Relaxed crystal structures

Tl2Hg3Se4 (Pnma), relaxed in r2SCAN+rVV10:
{"group": "Pnma", "cell": {"a": 13.631, "b": 10.777, "c": 6.878}, "sites": [["Tl", "4a", 0, 0, 0], ["Tl", "4c", -0.0079, 0.25, 0.5818], ["Hg", "4c", 0.2664, 0.25, 0.6369], ["Hg", "8d", 0.2633, 0.0749, 0.1542], ["Se", "4c", 0.1533, 0.25, 0.9192], ["Se", "4c", 0.3838, 0.25, 0.3585], ["Se", "8d", 0.1249, 0.469, 0.4013]]}

K2Hg3Se4 (Pnma), no spin, relaxed in r2SCAN+rVV10:
{"group": "Pnma", "cell": {"a": 14.016, "b": 10.771, "c": 6.899}, "sites": [["K", "4a", 0, 0, 0], ["K", "4c", -0.0102, 0.25, 0.546], ["Hg", "4c", 0.2554, 0.25, 0.6409], ["Hg", "8d", 0.2566, 0.0769, 0.1506], ["Se", "4c", 0.1452, 0.25, 0.9211], ["Se", "4c", 0.3721, 0.25, 0.3695], ["Se", "8d", 0.1278, 0.4837, 0.3995]]}

Tl2Hg3Se4 (Pbcn), relaxed in r2SCAN+rVV10:
{"group": "Pbcn", "cell": {"a": 10.812, "b": 6.849, "c": 13.733}, "sites": [["Tl", "8d", 0.3838, 0.2032, 0.5011], ["Hg", "4c", 0, 0.0903, 0.25], ["Hg", "8d", 0.1575, 0.6003, 0.2322], ["Se", "8d", 0.1466, 0.334, 0.3562], ["Se", "8d", 0.1173, 0.8747, 0.1159]]}

Tl2Cd3Se4 (Pnma), relaxed in r2SCAN+rVV10:
{"group": "Pnma", "cell": {"a": 14.118, "b": 10.572, "c": 6.82}, "sites": [["Tl", "4a", 0, 0, 0], ["Tl", "4c", 0.0344, 0.25, 0.4835], ["Cd", "4c", 0.2991, 0.25, 0.7271], ["Cd", "8d", 0.245, 0.0927, 0.1652], ["Se", "4c", 0.1368, 0.25, 0.9254], ["Se", "4c", 0.3589, 0.25, 0.3673], ["Se", "8d", 0.1295, 0.5325, 0.3911]]}

Tl2Hg3Se4 (P2/c), relaxed in r2SCAN+rVV10:
{"group": "P2/c", "cell": {"a": 7.288, "b": 10.634, "c": 6.909, "beta": 106.02}, "sites": [["Tl", "2f", 0.5, 0.1488, 0.25], ["Tl", "2f", 0.5, 0.6254, 0.25], ["Hg", "2e", 0, 0.7608, 0.25], ["Hg", "2e", 0, 0.0948, 0.25], ["Hg", "2e", 0, 0.4123, 0.25], ["Se", "4g", 0.2413, 0.8835, 0.0846], ["Se", "4g", 0.2317, 0.6155, 0.5425]]}

Tl2Hg3Se4 (Pnna), relaxed in r2SCAN+rVV10:
{"group": "Pnna", "cell": {"a": 6.915, "b": 13.988, "c": 10.626}, "sites": [["Tl", "4c", 0.25, 0, 0.6439], ["Tl", "4c", 0.25, 0, 0.1291], ["Hg", "4d", 0.1067, 0.25, 0.25], ["Hg", "8e", 0.5986, 0.2535, 0.4085], ["Se", "8e", 0.3402, 0.13, 0.381], ["Se", "8e", 0.878, 0.3671, 0.3863]]}

Tl2Pt3Se4 (Fmmm), relaxed in r2SCAN+rVV10:
{"group": "Fmmm", "cell": {"a": 6.207, "b": 11.734, "c": 11.977}, "sites": [["Tl", "8i", 0, 0, 0.3659], ["Pt", "4a", 0, 0, 0], ["Pt", "8e", 0.25, 0.25, 0], ["Se", "16m", 0, 0.1597, 0.1338]]}

Tl2Hg3Se4 (C2/c), relaxed in r2SCAN:
{"group": "C2/c", "cell": {"a": 12.072, "b": 7.052, "c": 12.621, "beta": 96.96}, "sites": [["Tl", "8f", 0.7688, 0.4851, 0.4455], ["Hg", "4e", 0, 0.4665, 0.25], ["Hg", "8f", 0.918, 0.9734, 0.3454], ["Se", "8f", 0.8212, 0.7051, 0.2464], ["Se", "8f", 0.0079, 0.2605, 0.4299]]}

Tl2Pb3Se4 (P-3m1), relaxed in r2SCAN:
{"group": "P-3m1", "cell": {"a": 4.387, "c": 16.557}, "sites": [["Tl", "2d", "1/3", "2/3", 0.4218], ["Pb", "1a", 0, 0, 0], ["Pb", "2d", "2/3", "1/3", 0.2134], ["Se", "2d", "1/3", "2/3", 0.107], ["Se", "2c", 0, 0, 0.3206]]}

Tl2Pb3Se4 (R-3m), relaxed in r2SCAN:
{"group": "R-3m", "cell": {"a": 4.362, "c": 50.816}, "sites": [["Tl", "6c", 0, 0, 0.1944], ["Pb", "3a", 0, 0, 0], ["Pb", "6c", 0, 0, 0.4034], ["Se", "6c", 0, 0, 0.2982], ["Se", "6c", 0, 0, 0.1052]]}

Tl2Sn3Se4 (Cm), relaxed in r2SCAN:
{"group": "Cm", "cell": {"a": 7.507, "b": 4.293, "c": 16.36, "beta": 90.21}, "sites": [["Tl", "2a", 0.345, 0, 0.419], ["Tl", "2a", 0.6768, 0, 0.5813], ["Sn", "2a", 0.0336, 0, 1.0003], ["Sn", "2a", 0.6951, 0, 0.209], ["Sn", "2a", 0.3619, 0, 0.7915], ["Se", "2a", 0.3411, 0, 0.1052], ["Se", "2a", 0.6736, 0, 0.8957], ["Se", "2a", 0.0054, 0, 0.3133], ["Se", "2a", 0.0031, 0, 0.6873]]}

Tl2Ba3Se4 (P-3m1), relaxed in r2SCAN+rVV10:
{"group": "P-3m1", "cell": {"a": 4.623, "c": 16.78}, "sites": [["Tl", "2d", "1/3", "2/3", 0.4354], ["Ba", "1a", 0, 0, 0], ["Ba", "2d", "2/3", "1/3", 0.2297], ["Se", "2d", "1/3", "2/3", 0.1148], ["Se", "2c", 0, 0, 0.3421]]}

Ag2Pb3Se4 (R-3m), relaxed in r2SCAN+rVV10:
{"group": "R-3m", "cell": {"a": 4.344, "c": 43.29}, "sites": [["Ag", "6c", 0, 0, 0.1851], ["Pb", "3a", 0, 0, 0], ["Pb", "6c", 0, 0, 0.4148], ["Se", "6c", 0, 0, 0.2925], ["Se", "6c", 0, 0, 0.1221]]}

Ag2Pb3Se4 (R-3m), relaxed in r2SCAN+rVV10:
{"group": "R-3m", "cell": {"a": 4.356, "c": 86.352}, "sites": [["Ag", "6c", 0, 0, 0.0535], ["Ag", "6c", 0, 0, 0.7389], ["Pb", "6c", 0, 0, 0.3537], ["Pb", "6c", 0, 0, 0.4387], ["Pb", "6c", 0, 0, 0.1462], ["Se", "3a", 0, 0, 0], ["Se", "3b", 0, 0, 0.5], ["Se", "6c", 0, 0, 0.7073], ["Se", "6c", 0, 0, 0.0851], ["Se", "6c", 0, 0, 0.7924]]}
